Relaxed crystal structures

Dy2Ru2Be (Immm), relaxed in r2SCAN:
{"group": "Immm", "cell": {"a": 3.414, "b": 6.213, "c": 8.429}, "sites": [["Dy", "4i", 0, 0, 0.2964], ["Ru", "4g", 0, 0.2445, 0], ["Be", "2b", 0, 0.5, 0.5]]}

CaBe2Ge2 (P4/nmm), relaxed in r2SCAN:
{"group": "P4/nmm", "origin": 2, "cell": {"a": 4.01, "c": 9.846}, "sites": [["Ca", "2c", 0.25, 0.25, 0.2453], ["Be", "2a", 0.75, 0.25, 0], ["Be", "2c", 0.25, 0.25, 0.6352], ["Ge", "2b", 0.75, 0.25, 0.5], ["Ge", "2c", 0.25, 0.25, 0.8677]]}

Ru2BeGe (Fm-3m), relaxed in r2SCAN:
{"group": "Fm-3m", "cell": {"a": 5.793}, "sites": [["Ru", "8c", 0.25, 0.25, 0.25], ["Be", "4a", 0, 0, 0], ["Ge", "4b", 0.5, 0.5, 0.5]]}

RuAuBe2 (Fm-3m), relaxed in r2SCAN:
{"group": "Fm-3m", "cell": {"a": 5.654}, "sites": [["Ru", "4a", 0, 0, 0], ["Au", "4b", 0.5, 0.5, 0.5], ["Be", "8c", 0.25, 0.25, 0.25]]}

RuAuBe2 (P4/mmm), relaxed in r2SCAN:
{"group": "P4/mmm", "cell": {"a": 2.883, "c": 5.612}, "sites": [["Ru", "1a", 0, 0, 0], ["Au", "1b", 0, 0, 0.5], ["Be", "2h", 0.5, 0.5, 0.2071]]}
